Relaxed point defects in Ba2Cu2S3 (C2/m)

Each is one defect in a periodic cell, named by the atoms that it adds and removes. Nearby atoms may have rearranged, and its site needn't be the most stable one. Unless it was free, the lattice is the bulk crystal's, which may come from another functional.

Cs in place of one Ba atom (Ba15CsCu16S24, charge -1), loosely relaxed in r2SCAN+rVV10:
56
Lattice="1.047 8.24 -6.2899 1.047 -8.24 -6.2899 -13.7196 0 0.0044" pbc="T T T"
S -7.569 0.002 -11.198
Ba -3.051 -0.004 -11.118
Cu 0.326 0.002 -11.136
S -0.578 -2.04 -10.853
S -0.583 2.042 -10.85
S -10.099 -2.081 -8.042
Cs -7.334 -0.002 -7.961
S -3.116 0.003 -7.981
S -10.1 2.085 -8.041
S -3.059 -4.121 -7.928
S -3.057 4.127 -7.93
Ba -0.648 -6.187 -7.76
Ba -0.651 6.194 -7.764
Cu -3.986 -6.174 -7.7
Cu -10.935 -4.139 -7.744
Ba -7.567 -4.016 -7.745
Ba -0.629 -2.035 -7.742
Cu -10.904 0.001 -7.743
Ba -0.629 2.039 -7.744
Ba -7.567 4.028 -7.743
Cu -10.935 4.143 -7.746
Cu -3.989 6.178 -7.703
Cu -3.955 -2.066 -7.596
Cu -3.955 2.073 -7.597
S -5.816 -6.163 -6.335
S 1.028 -4.118 -6.255
S 1.028 4.123 -6.256
S -5.815 6.168 -6.334
S -5.729 -2.159 -6.154
S -12.669 0.004 -6.221
S -5.728 2.166 -6.152
Cu -7.678 -6.181 -5.004
Cu -7.677 6.184 -5.003
Cu -7.605 -2.041 -4.875
Cu -7.604 2.044 -4.875
Ba -10.961 -6.182 -4.831
Cu -0.77 -4.12 -4.841
Ba -10.909 -2.056 -4.842
Ba -4.125 -0.004 -4.781
Cu -0.77 0 -4.838
Ba -10.908 2.06 -4.842
Cu -0.771 4.12 -4.844
Ba -10.956 6.191 -4.828
Ba -4.074 -4.185 -4.744
Ba -4.074 4.203 -4.745
S -8.511 -4.123 -4.579
S -1.668 -2.061 -4.574
S -8.515 0.002 -4.62
S -1.67 2.063 -4.576
S -8.512 4.127 -4.578
S -11.039 -2.073 -1.742
S -4.131 0.002 -1.67
S -11.037 2.078 -1.742
Cu -11.898 0.002 -1.464
Ba -8.546 -0.001 -1.55
S -13.712 0.001 -0.019

One interstitial H atom (Ba16Cu16HS24, charge +1), loosely relaxed in r2SCAN+rVV10:
57
Lattice="1.047 8.24 -6.2899 1.047 -8.24 -6.2899 -13.7196 0 0.0044" pbc="T T T"
Cu 0.376 -0.027 -11.153
H -6.685 0.785 -11.174
Ba -2.94 -0.063 -11.089
S -0.512 -2.091 -10.875
S -0.543 2.023 -10.902
S -7.519 -0.243 -10.801
S -3.18 -4.118 -8.021
S -9.939 -2.074 -8.009
S -3.179 -0.018 -7.996
S -9.959 2.041 -8.022
S -3.159 4.101 -8.027
Ba -7.482 -4.127 -7.891
Ba -0.692 -6.206 -7.779
Ba -0.703 -2.093 -7.775
Ba -0.729 2.029 -7.811
Ba -0.703 6.188 -7.778
Cu -4.002 -6.177 -7.7
Cu -10.79 -4.142 -7.723
Cu -4.073 -2.062 -7.702
Cu -10.854 -0.015 -7.744
Cu -4.059 2.05 -7.703
Cu -10.856 4.099 -7.749
Ba -7.523 4.083 -7.712
Cu -4.04 6.149 -7.721
Ba -7.539 -0.012 -7.649
S -12.64 -4.154 -6.355
S 1.013 -0.001 -6.395
S 1.014 4.073 -6.396
S -5.795 -6.31 -6.245
S -5.833 -2.142 -6.226
S -5.811 2.034 -6.209
S -5.806 6.176 -6.242
Cu -7.24 -5.406 -4.99
Ba -10.947 -6.194 -4.851
Cu -0.675 -4.165 -4.875
Cu -7.661 -1.989 -4.875
Cu -0.742 -0.039 -4.903
Cu -7.679 2.05 -4.887
Cu -0.736 4.067 -4.905
Cu -7.606 6.023 -4.892
Ba -3.979 -4.156 -4.838
Ba -11.095 -2.013 -4.799
Ba -4.066 -0.048 -4.818
Ba -11.05 2.023 -4.818
Ba -4.04 4.097 -4.838
Ba -11.11 6.113 -4.846
S -8.629 4.068 -4.658
S -1.581 -2.109 -4.589
S -8.609 0.024 -4.634
S -1.618 2.017 -4.6
S -8.679 -3.947 -4.515
S -10.995 -2.077 -1.681
S -4.229 -0.015 -1.714
S -10.922 2.036 -1.674
Ba -8.545 -0.069 -1.574
Cu -11.857 -0.01 -1.439
S -13.698 0.004 -0.067

One interstitial H atom (Ba16Cu16HS24, charge -1), relaxed in r2SCAN+rVV10:
57
Lattice="1.047 8.24 -6.2899 1.047 -8.24 -6.2899 -13.7196 0 0.0044" pbc="T T T"
Cu 0.258 0.036 -11.141
Ba -3.16 0.084 -11.048
S -0.612 -2.023 -10.857
S -7.461 0.012 -10.936
Cu -6.258 2.102 -10.802
S -0.647 2.082 -10.845
H -5.263 2.085 -9.452
Cu -4.315 2.101 -8.08
S -3.1 -4.103 -7.972
S -9.972 -2.028 -8.018
S -9.942 2.076 -8.028
S -3.117 0.011 -7.936
S -3.106 4.174 -7.937
Ba -7.556 -4.092 -7.765
Ba -7.427 0.08 -7.823
Ba -7.432 4.093 -7.821
Cu -4.01 -6.164 -7.701
Ba -0.683 -6.144 -7.723
Cu -10.88 -4.088 -7.724
Cu -4.001 -2.055 -7.693
Ba -0.679 -2.047 -7.746
Cu -10.852 0.027 -7.737
Ba -0.781 2.096 -7.721
Cu -10.857 4.119 -7.741
Cu -4.007 6.231 -7.722
Ba -0.676 6.208 -7.748
S -5.857 -6.15 -6.395
S -12.668 -8.199 -6.26
S -12.667 -4.107 -6.26
S -5.815 -2.032 -6.288
S 1.037 0.041 -6.317
S 1.041 4.135 -6.318
S -5.811 6.208 -6.298
S -5.773 2.089 -6.203
Ba -10.844 -6.146 -4.862
Cu -7.62 -2.018 -4.869
Ba -10.941 2.094 -4.861
Cu -7.612 2.072 -4.879
Cu -0.749 4.158 -4.86
Cu -7.623 6.186 -4.886
Ba -4.2 -4.149 -4.759
Cu -0.77 -4.119 -4.832
Ba -10.95 -2.033 -4.836
Ba -4.071 0.028 -4.822
Cu -0.753 0.006 -4.85
Ba -4.072 4.146 -4.821
Ba -10.945 6.194 -4.838
S -8.518 -4.073 -4.646
S -1.651 -2.058 -4.566
S -8.532 0.026 -4.609
S -8.522 4.135 -4.612
S -1.62 2.084 -4.54
S -11.054 2.08 -1.755
S -11.026 -2.057 -1.726
S -4.137 0.031 -1.686
Ba -8.606 0.026 -1.472
Cu -11.928 0.005 -1.437

One interstitial H atom (Ba16Cu16HS24, atomic moments summing to 0.7 μB), relaxed in r2SCAN+rVV10:
57
Lattice="1.047 8.24 -6.2899 1.047 -8.24 -6.2899 -13.7196 0 0.0044" pbc="T T T"
S 2.021 0.006 -12.554
H -8.806 0.005 -12.517
Ba -3.093 0.011 -11.093
Cu 0.247 0.002 -11.119
S -0.633 -2.061 -10.864
S -0.632 2.065 -10.864
S -7.217 0.009 -10.704
S -3.108 -4.113 -7.992
S -9.977 -2.047 -8.017
S -3.094 0.002 -7.978
S -9.98 2.054 -8.018
S -3.107 4.118 -7.992
Ba -0.667 -6.166 -7.755
Ba -7.522 -4.107 -7.768
Ba -0.664 2.074 -7.751
Ba -7.522 4.107 -7.766
Ba -0.665 6.175 -7.754
Cu -3.992 -6.178 -7.704
Cu -10.889 -4.09 -7.726
Cu -4.002 -2.055 -7.699
Ba -0.662 -2.065 -7.749
Cu -10.875 0.003 -7.733
Ba -7.544 0.011 -7.68
Cu -4.001 2.058 -7.697
Cu -10.888 4.098 -7.727
Cu -3.992 6.181 -7.702
S -5.804 -6.161 -6.32
S -12.663 -4.132 -6.258
S -5.804 -2.058 -6.28
S 1.047 0.006 -6.293
S -5.804 2.068 -6.28
S -12.662 4.142 -6.259
S -5.805 6.173 -6.318
Cu -7.611 -2.046 -4.87
Cu -0.76 0.001 -4.856
Cu -7.611 2.061 -4.87
Ba -10.892 -6.202 -4.845
Cu -7.528 -6.131 -4.814
Ba -4.097 -4.118 -4.816
Cu -0.765 -4.123 -4.847
Ba -10.942 -2.058 -4.849
Ba -4.095 0.01 -4.81
Ba -10.94 2.07 -4.849
Ba -4.097 4.115 -4.816
Cu -0.765 4.126 -4.848
Ba -10.893 6.214 -4.845
Cu -7.527 6.151 -4.809
S -8.492 -4.108 -4.585
S -1.652 -2.059 -4.581
S -1.65 2.063 -4.582
S -8.489 4.124 -4.585
S -8.503 0.007 -4.541
S -11.049 -2.111 -1.773
S -11.05 2.121 -1.774
S -4.146 0.002 -1.692
Ba -8.606 0.01 -1.427
Cu -11.828 0.004 -1.204

One interstitial Mg atom (Ba16Cu16MgS24, charge +2), loosely relaxed in r2SCAN+rVV10:
57
Lattice="1.047 8.24 -6.2899 1.047 -8.24 -6.2899 -13.7196 0 0.0044" pbc="T T T"
Cu 0.438 -0.108 -11.164
Ba -2.951 0.027 -11.101
S -0.594 -2.093 -10.921
S -7.605 -0.045 -10.872
S -0.19 2.005 -10.761
S -3.794 4.12 -8.646
S -3.233 -4.12 -8.145
S -9.869 -2.06 -7.962
S -3.256 -0.041 -8.006
S -9.882 2.06 -7.969
Ba -7.479 -4.115 -7.852
Cu -4.247 2.004 -7.864
Ba -0.647 -6.207 -7.832
Ba -0.649 -2.033 -7.833
Cu -10.829 4.119 -7.759
Cu -4.118 -6.155 -7.684
Cu -10.737 -4.12 -7.725
Cu -4.12 -2.086 -7.685
Ba -7.467 -0.053 -7.735
Cu -10.778 -0.002 -7.726
Ba -0.804 2.078 -7.737
Ba -0.806 6.16 -7.737
Ba -7.529 4.124 -7.647
S -12.626 -4.12 -6.488
S 1.039 0.07 -6.471
S 1.009 4.12 -6.44
S -5.802 1.995 -6.172
S -5.802 6.244 -6.172
S -5.763 -5.981 -5.96
S -5.762 -2.26 -5.961
Ba -3.281 -4.118 -5.116
Cu -7.803 -6.275 -4.889
Cu -7.801 -1.964 -4.895
Cu -0.61 0.106 -4.876
Cu -7.673 2.056 -4.859
Ba -4.085 4.124 -4.912
Cu -0.714 4.119 -4.933
Cu -7.673 6.183 -4.858
Ba -11.132 -6.24 -4.8
Ba -11.13 -2.002 -4.8
Ba -3.999 -0.038 -4.811
Ba -11.022 2.096 -4.831
Ba -11.022 6.144 -4.83
Cu -0.313 -4.12 -4.744
S -8.676 -4.12 -4.558
S -8.652 0.044 -4.582
S -1.643 2.091 -4.632
S -8.56 4.12 -4.609
S -1.239 -2.007 -4.473
Mg -6.297 -4.119 -4.351
S -10.93 -2.061 -1.679
S -4.302 0.041 -1.716
S -10.915 2.059 -1.673
Cu -5.294 -2.003 -1.574
Cu -11.826 0.001 -1.436
Ba -8.513 0.043 -1.443
S -0.009 -0.072 -0.181

One interstitial Mg atom (Ba16Cu16MgS24), loosely relaxed in r2SCAN+rVV10:
57
Lattice="1.047 8.24 -6.2899 1.047 -8.24 -6.2899 -13.7196 0 0.0044" pbc="T T T"
S -11.554 0.03 -12.407
Cu 0.223 0.086 -11.211
Ba -3.074 0.016 -11.1
S -0.648 -2.03 -10.984
S -7.318 0.018 -10.819
Cu -11.291 4.112 -8.173
S -10.012 -2.079 -7.951
S -2.961 0 -7.978
S -2.853 -4.12 -7.883
Ba -0.411 -1.935 -7.948
S -9.964 2.023 -7.911
S -2.954 4.122 -7.849
Cu -10.964 -4.117 -7.706
Ba -7.592 -4.125 -7.713
Ba -7.525 0.023 -7.731
Cu -3.869 2.048 -7.658
Ba -0.504 2.089 -7.706
Cu -3.869 6.194 -7.66
Ba -0.499 6.15 -7.707
Cu -3.809 -6.172 -7.648
Cu -3.808 -2.066 -7.647
Cu -10.859 -0.013 -7.638
Ba -7.652 4.114 -7.649
S -5.736 -6.159 -6.394
S -5.735 -2.078 -6.394
S 0.94 -4.12 -6.296
S -5.753 2.081 -6.341
S -5.752 6.162 -6.343
S -12.602 -0.027 -6.117
S -12.571 4.121 -6.119
Cu -1.618 -4.123 -6.031
Cu -7.467 -6.187 -4.854
Cu -7.468 -2.049 -4.854
Cu -0.824 -0.086 -4.92
Cu -0.723 4.121 -4.85
Ba -4.121 -0.001 -4.81
Cu -7.48 2.049 -4.82
Ba -10.826 2.079 -4.804
Ba -4.09 4.115 -4.767
Ba -10.828 6.162 -4.804
Cu -7.481 6.193 -4.823
Ba -10.844 -6.123 -4.739
Ba -10.848 -2.114 -4.74
S -1.693 2.032 -4.695
S -1.737 -6.066 -4.647
Ba -4.409 -4.127 -4.561
S -1.738 -2.174 -4.646
S -8.293 -4.118 -4.472
S -8.366 -0.015 -4.529
S -8.347 4.121 -4.478
Mg -0.079 -4.119 -4.003
S -4.006 0.002 -1.687
Ba -1.457 1.937 -1.663
S -11.064 2.083 -1.661
S -11.008 -2.02 -1.622
Cu -11.905 0.016 -1.351
Ba -8.572 -0.007 -1.441

One interstitial Mg atom (Ba16Cu16MgS24, charge +1, atomic moments summing to 0.4 μB), loosely relaxed in r2SCAN+rVV10:
57
Lattice="1.047 8.24 -6.2899 1.047 -8.24 -6.2899 -13.7196 0 0.0044" pbc="T T T"
S -11.553 0.025 -12.421
Cu 0.256 0.086 -11.173
Ba -3.063 0.009 -11.093
S -0.643 -2.024 -10.943
S -0.635 2.195 -10.864
S -7.315 0.006 -10.836
S -10.021 -2.072 -7.992
S -2.965 -0.01 -7.965
S -10.031 2.057 -8.011
Cu -11.166 4.12 -8.019
S -2.859 -4.119 -7.878
Ba -0.41 -1.954 -7.915
S -2.986 4.121 -7.833
Cu -10.928 -4.119 -7.671
Ba -7.559 -4.113 -7.741
Cu -10.884 0.001 -7.694
Ba -7.522 0.007 -7.744
Cu -3.887 2.039 -7.653
Ba -0.573 2.042 -7.668
Ba -7.609 4.126 -7.679
Cu -3.888 6.204 -7.656
Ba -0.575 6.201 -7.668
Cu -3.807 -6.168 -7.638
Cu -3.808 -2.071 -7.639
S -5.733 -6.172 -6.404
S -5.734 -2.067 -6.404
S -5.758 2.071 -6.337
S -5.758 6.171 -6.337
S 0.999 -4.118 -6.21
S -12.617 4.122 -6.169
S -12.6 -0.024 -6.132
Cu -1.706 -4.12 -5.983
Cu -7.437 -6.201 -4.852
Cu -0.792 -0.084 -4.884
Cu -0.778 4.121 -4.887
Ba -10.77 -6.173 -4.813
Ba -10.768 -2.065 -4.812
Cu -7.435 -2.036 -4.849
Ba -4.112 -0.02 -4.803
Ba -10.841 2.07 -4.822
Cu -7.487 2.059 -4.833
Ba -4.109 4.127 -4.756
Ba -10.839 6.172 -4.821
Cu -7.486 6.183 -4.832
S -1.693 2.026 -4.654
S -1.68 -2.193 -4.574
S -8.257 -4.119 -4.485
Ba -4.482 -4.111 -4.547
S -8.362 -0.004 -4.546
S -8.371 4.121 -4.516
Mg -0.079 -4.119 -4.004
S -11.081 -2.056 -1.72
S -4.012 0.012 -1.676
S -11.065 2.073 -1.702
Ba -1.455 1.955 -1.624
Ba -8.57 -0.018 -1.455
Cu -11.93 0.001 -1.404

One interstitial C atom (Ba16CCu16S24, charge +2), loosely relaxed in r2SCAN+rVV10:
57
Lattice="1.047 8.24 -6.2899 1.047 -8.24 -6.2899 -13.7196 0 0.0044" pbc="T T T"
Cu 0.345 -0.042 -11.25
S -7.913 -0.042 -11.114
Ba -3.009 0.004 -11.124
Ba -10.203 -2.119 -10.882
S -0.518 -2.083 -10.875
S -0.448 2.06 -10.875
Ba -10.534 1.933 -10.793
Ba -7.079 -4.14 -8.1
Ba -7.224 0.098 -8.135
S -3.33 -4.193 -8.028
S -3.216 0.004 -8.049
S -3.24 4.108 -8.034
Ba -0.778 -6.217 -7.776
Cu -4.075 -2.062 -7.794
Ba -0.734 -2.104 -7.782
S -9.786 2.021 -7.833
Ba -0.731 2.037 -7.781
Ba -0.753 6.15 -7.824
Cu -4.096 2.057 -7.674
Ba -7.463 4.095 -7.67
Cu -4.303 -6.24 -7.626
S -9.501 -2.119 -7.609
Cu -10.736 4.092 -7.615
Cu -4.14 6.136 -7.646
Cu -10.53 -0.093 -7.447
Cu -10.195 -4.308 -6.808
S -12.541 -4.159 -6.485
S -12.626 -0.03 -6.486
S 1.033 4.125 -6.448
S -5.801 -2.015 -6.304
S -6.063 -6.224 -6.092
S -5.816 2.021 -6.146
S -5.852 6.135 -6.071
Cu -8.505 -6.25 -5.773
Cu -7.89 -1.626 -5.57
C -9.167 -4.563 -5.145
Cu -7.894 6.239 -5.066
Cu -0.595 -4.126 -4.976
Cu -0.637 -0.032 -4.959
Cu -7.798 2.127 -5.045
Ba -4.088 -4.147 -4.858
Cu -0.7 4.097 -4.943
Ba -4.015 -0.038 -4.831
Ba -4.011 4.092 -4.815
S -8.774 4.158 -4.762
Ba -11.217 -2.033 -4.684
S -8.789 0.173 -4.683
Ba -11.204 2.062 -4.725
S -1.533 -2.1 -4.637
S -1.517 2.017 -4.579
S -8.158 -3.505 -4.429
Ba -8.302 -0.146 -1.683
S -4.382 -0.019 -1.731
S -10.864 -2.12 -1.645
S -10.676 1.941 -1.618
Cu -11.669 -0.061 -1.182
S -0.002 -0.071 -0.18

One interstitial C atom (Ba16CCu16S24, charge +4), relaxed in r2SCAN+rVV10:
57
Lattice="1.047 8.24 -6.2899 1.047 -8.24 -6.2899 -13.7196 0 0.0044" pbc="T T T"
Ba -2.974 0.048 -11.069
Cu 0.388 -0.02 -11.127
Cu -6.476 1.781 -11.045
S -0.565 -2.047 -10.857
S -7.525 -0.083 -10.859
S -0.435 2.043 -10.802
Ba -7.773 -4.119 -8.148
S -10.053 -2.052 -8.023
S -3.335 -0.072 -7.968
S -9.92 2.083 -8.024
S -3.095 -4.12 -7.911
S -3.272 4.12 -7.914
Cu -10.953 -4.12 -7.76
Cu -10.863 0.054 -7.784
Ba -7.385 4.122 -7.766
Ba -0.683 -6.181 -7.747
Ba -0.684 -2.061 -7.747
Ba -7.541 -0.052 -7.75
Ba -0.745 2.019 -7.703
Cu -4.106 2.051 -7.692
Cu -10.845 4.12 -7.736
Cu -4.107 6.189 -7.694
Ba -0.744 6.223 -7.702
Cu -4.12 -6.094 -7.617
Cu -4.121 -2.146 -7.618
S 1 4.119 -6.392
S -5.889 -5.757 -6.25
S -12.657 -4.12 -6.298
S -5.889 -2.485 -6.25
S -12.655 -0.012 -6.347
S -5.829 1.957 -6.198
S -5.828 6.282 -6.198
C -6.356 -4.121 -5.739
Ba -11 -6.224 -4.862
Ba -10.999 -2.019 -4.861
Ba -11.072 2.07 -4.86
Cu -7.675 2.093 -4.896
Cu -0.753 4.12 -4.87
Cu -7.675 6.144 -4.897
Ba -11.072 6.17 -4.86
Cu -0.594 -4.121 -4.789
Cu -7.52 -1.781 -4.755
Ba -4.021 -0.052 -4.779
Cu -0.661 0.019 -4.839
S -8.558 4.119 -4.815
Ba -4.143 4.122 -4.758
S -7.714 -4.12 -4.629
Ba -3.764 -4.121 -4.629
S -8.574 0.082 -4.569
S -1.613 2.048 -4.568
S -1.482 -2.045 -4.513
S -10.968 -2.083 -1.734
S -4.383 0.071 -1.678
S -11.1 2.052 -1.734
Cu -11.911 -0.054 -1.495
Ba -8.587 0.047 -1.459
S -13.702 0.011 -0.057

One interstitial C atom (Ba16CCu16S24, atomic moments summing to 1.2 μB), loosely relaxed in r2SCAN+rVV10:
57
Lattice="1.047 8.24 -6.2899 1.047 -8.24 -6.2899 -13.7196 0 0.0044" pbc="T T T"
Cu 0.282 0.001 -11.197
Ba -3.053 0.011 -11.146
S -0.61 -2.058 -10.899
S -0.611 2.056 -10.913
Cu -6.234 2.168 -10.909
S -7.349 0.101 -10.847
S -3.053 -4.12 -8.005
S -10.002 -2.052 -8.045
S -3.083 0.002 -8.025
S -9.962 2.069 -8.017
S -3.081 4.119 -7.962
Ba -7.481 4.112 -7.858
Cu -3.956 -6.171 -7.755
Ba -0.64 -6.18 -7.793
Ba -7.536 -4.128 -7.838
Cu -3.956 -2.069 -7.753
Ba -0.638 -2.06 -7.793
Cu -4.011 2.054 -7.767
Ba -0.683 2.095 -7.795
Ba -0.682 6.144 -7.794
Cu -4.01 6.184 -7.766
Cu -10.879 -4.12 -7.735
Cu -10.866 0.007 -7.744
Ba -7.544 0.006 -7.747
Cu -10.867 4.121 -7.724
S -5.796 -6.187 -6.411
S -5.797 -2.053 -6.411
S -12.651 -4.121 -6.267
S 1.039 0.063 -6.339
S -5.804 2.065 -6.327
S -12.651 4.119 -6.266
S -5.804 6.173 -6.327
S -8.822 -4.121 -4.869
Cu -0.801 -4.12 -4.903
Ba -4.1 -0.001 -4.856
Cu -0.765 -0.003 -4.906
Ba -10.887 2.069 -4.867
Cu -0.754 4.12 -4.856
Ba -10.889 6.17 -4.867
Ba -11.058 -6.265 -4.829
Ba -4.206 -4.126 -4.796
Ba -11.06 -1.976 -4.831
Cu -7.554 2.016 -4.846
Ba -4.092 4.114 -4.838
Cu -7.556 6.224 -4.847
Cu -7.279 -2.166 -4.616
S -1.661 -2.057 -4.622
S -8.396 -0.101 -4.557
S -1.655 2.057 -4.609
S -8.445 4.12 -4.63
C -7.207 -4.118 -4.153
S -11.052 2.052 -1.755
S -11.006 -2.069 -1.727
S -4.131 -0.003 -1.735
Cu -11.913 -0.008 -1.454
Ba -8.59 0.007 -1.457
S -0.008 -0.063 -0.05

One interstitial C atom (Ba16CCu16S24, charge -2, atomic moments summing to 1.3 μB), relaxed in r2SCAN+rVV10:
57
Lattice="1.047 8.24 -6.2899 1.047 -8.24 -6.2899 -13.7196 0 0.0044" pbc="T T T"
S 2.075 0.058 -12.516
Cu 0.193 0.071 -11.165
S -7.613 -0.058 -11.091
Ba -3.318 0.123 -10.908
Cu -6.407 2.023 -10.928
S -0.753 2.087 -10.866
S -0.59 -2.004 -10.842
C -5.293 2.096 -9.444
S -9.987 -2.01 -8.03
Ba -7.268 0.135 -7.974
Cu -4.182 2.008 -7.961
S -9.831 2.085 -8.002
Ba -7.237 4.019 -7.988
S -3.069 -4.111 -7.934
Ba -7.605 -4.069 -7.795
Ba -0.601 -2.066 -7.769
S -2.966 -0.06 -7.782
S -2.965 4.234 -7.794
Ba -0.598 6.241 -7.767
Cu -3.995 -6.156 -7.694
Ba -0.658 -6.151 -7.724
Cu -10.941 -4.055 -7.7
Cu -10.767 0.062 -7.705
Ba -0.721 2.092 -7.743
Cu -10.77 4.111 -7.743
Cu -3.933 -2.077 -7.575
Cu -3.919 6.257 -7.61
S -5.899 -6.161 -6.498
S -12.659 0.057 -6.359
S -12.648 4.122 -6.367
S -5.818 -2.036 -6.279
S -5.809 6.205 -6.303
S 1.018 -4.119 -6.214
S -5.724 2.072 -6.091
Cu -7.691 -1.983 -4.957
Cu -7.699 6.162 -5.01
Cu -0.695 0.003 -4.855
Ba -10.968 2.097 -4.858
Cu -7.628 2.08 -4.889
Cu -0.69 4.187 -4.879
Ba -10.905 -6.151 -4.841
Cu -0.858 -4.13 -4.836
S -8.662 -4.003 -4.793
Ba -11.027 -2.004 -4.811
Ba -4.018 0.001 -4.778
Ba -4.024 4.174 -4.792
Ba -11.025 6.176 -4.818
S -8.562 0.048 -4.657
S -8.555 4.124 -4.653
Ba -4.389 -4.222 -4.6
S -1.633 -2.054 -4.558
S -1.556 2.096 -4.529
S -11.12 2.096 -1.768
S -11.04 -2.054 -1.737
S -4.107 0.052 -1.637
Ba -8.654 -0.003 -1.512
Cu -11.981 0.003 -1.434

One interstitial C atom (Ba16CCu16S24, charge -1, atomic moments summing to 1.9 μB), loosely relaxed in r2SCAN+rVV10:
57
Lattice="1.047 8.24 -6.2899 1.047 -8.24 -6.2899 -13.7196 0 0.0044" pbc="T T T"
Cu 0.219 0.063 -11.171
S -7.544 -0.023 -11.026
Ba -3.256 0.095 -10.966
Cu -6.354 2.073 -10.974
S -0.611 -2.003 -10.863
S -0.71 2.085 -10.877
C -5.288 2.097 -9.437
S -9.969 -2.004 -8.01
S -9.87 2.085 -7.998
S -3.06 -4.105 -7.921
Ba -7.325 0.095 -7.908
Cu -4.224 2.068 -7.899
Ba -7.319 4.061 -7.918
Ba -0.631 -6.152 -7.753
Ba -7.572 -4.066 -7.815
Ba -0.617 -2.049 -7.771
S -3.036 -0.025 -7.848
S -3.033 4.186 -7.843
Ba -0.615 6.214 -7.775
Cu -3.951 -6.162 -7.7
Cu -10.886 -4.061 -7.691
Cu -10.795 0.061 -7.694
Ba -0.708 2.077 -7.745
Cu -10.784 4.118 -7.727
Cu -3.945 -2.073 -7.594
Cu -3.935 6.24 -7.63
S -5.863 -6.156 -6.498
S 1.039 -8.202 -6.263
S -5.817 -2.035 -6.278
S 1.051 0.036 -6.325
S -12.66 4.127 -6.339
S -5.81 6.205 -6.307
S 1.03 -4.112 -6.245
S -5.763 2.082 -6.087
Cu -7.692 -2.001 -4.953
Cu -7.684 6.172 -4.99
Cu -0.844 -4.122 -4.855
Cu -0.746 0.007 -4.857
Cu -7.677 2.08 -4.886
Cu -0.738 4.181 -4.883
Ba -10.919 -6.161 -4.84
Ba -11.012 -2.028 -4.809
Ba -4.053 -0.002 -4.766
Ba -10.997 2.087 -4.834
Ba -4.055 4.177 -4.772
Ba -11.011 6.192 -4.815
Ba -4.308 -4.178 -4.666
S -8.593 -4.055 -4.741
S -8.577 0.034 -4.666
S -8.567 4.137 -4.667
S -1.664 -2.055 -4.58
S -1.605 2.095 -4.551
S -11.008 -2.056 -1.715
S -11.071 2.095 -1.745
S -4.096 0.034 -1.631
Ba -8.62 -0.001 -1.529
Cu -11.926 0.005 -1.432

One interstitial C atom (Ba16CCu16S24, charge +1, atomic moments summing to 0.7 μB), loosely relaxed in r2SCAN+rVV10:
57
Lattice="1.047 8.24 -6.2899 1.047 -8.24 -6.2899 -13.7196 0 0.0044" pbc="T T T"
Cu 0.298 -0.061 -11.21
Ba -3.028 -0.013 -11.124
S -7.71 -0.052 -10.986
Ba -10.304 1.911 -10.977
S -0.588 -2.103 -10.89
S -0.512 2.029 -10.89
S -3.239 -4.158 -8.023
Ba -7.303 -4.136 -7.966
S -3.158 0.014 -8.033
S -3.195 4.119 -8.024
S -9.771 -2.12 -7.854
Ba -7.449 0.026 -7.911
S -9.948 1.998 -7.922
Ba -0.735 -6.191 -7.789
Ba -0.692 -2.089 -7.785
Cu -4.002 -2.044 -7.804
Ba -0.712 2.027 -7.787
Ba -0.769 6.154 -7.834
Cu -4.19 -6.198 -7.696
Cu -4.051 2.063 -7.699
Cu -10.855 4.06 -7.691
Ba -7.57 4.062 -7.663
Cu -4.092 6.175 -7.696
Cu -10.762 -0.106 -7.626
Cu -10.313 -4.242 -6.917
S -12.61 -4.133 -6.406
S 1.042 -0.023 -6.369
S 0.989 4.13 -6.396
S -5.761 -2.071 -6.329
S -5.95 -6.223 -6.187
S -5.811 2.011 -6.226
S -5.838 6.143 -6.201
Cu -8.104 -6.27 -5.39
C -9.049 -4.591 -5.376
Cu -7.507 -1.569 -5.079
Cu -7.742 6.217 -4.965
Cu -0.661 -4.154 -4.934
Cu -0.739 -0.056 -4.909
Cu -7.677 2.186 -4.935
Cu -0.757 4.079 -4.909
Ba -4.073 -4.163 -4.838
Ba -11.028 -2.033 -4.763
Ba -4.032 -0.036 -4.834
Ba -11.115 2.09 -4.784
Ba -4.059 4.09 -4.828
S -8.654 0.216 -4.672
S -8.666 4.176 -4.703
Ba -11.13 6.143 -4.731
S -1.619 -2.121 -4.642
S -1.61 2.012 -4.597
S -8.159 -3.555 -4.385
S -10.995 -2.134 -1.658
S -4.292 0.011 -1.729
S -10.902 1.944 -1.712
Ba -8.518 -0.107 -1.594
Cu -11.837 -0.059 -1.375
S -0.059 -0.085 -0.154
